Relaxed surfaces of CdTe (P42/mnm)

Miller indices refer to the conventional cell with roughly a = 8.0 Å, c = 4.6 Å. A slab's termination, or an adsorbate's site, needn't be the most stable one. Unless it was free, the lattice is the bulk crystal's, which may come from another functional.

A (210) slab (12 Cd and 12 Te atoms), relaxed in r2SCAN+rVV10 with the first 10 atoms held:
24
Lattice="4.6586 0 0 0 17.6812 0 0 0 27.2933" pbc="T T F"
Te 2.329 2.43 11.662
Te 2.329 8.179 12.095
Te 0 16.13 12.54
Cd 2.329 17.602 13.031
Cd 0 7.688 13.567
Cd 0 13.529 13.726
Cd 2.329 3.616 14.262
Te 0 5.087 14.753
Te 2.329 13.038 15.198
Te 2.329 1.106 15.632
Te 0 1.507 7.539
Cd 2.329 17.653 7.955
Te 2.329 14.978 8.405
Cd 0 14.886 9.944
Cd 0 2.079 10.181
Te 0 12.209 11.129
Cd 2.329 10.886 11.813
Cd 2.329 10.332 15.48
Te 0 9.008 16.164
Cd 0 1.457 17.112
Cd 0 6.332 17.349
Te 2.329 6.24 18.888
Cd 2.329 3.564 19.338
Te 0 2.029 19.754
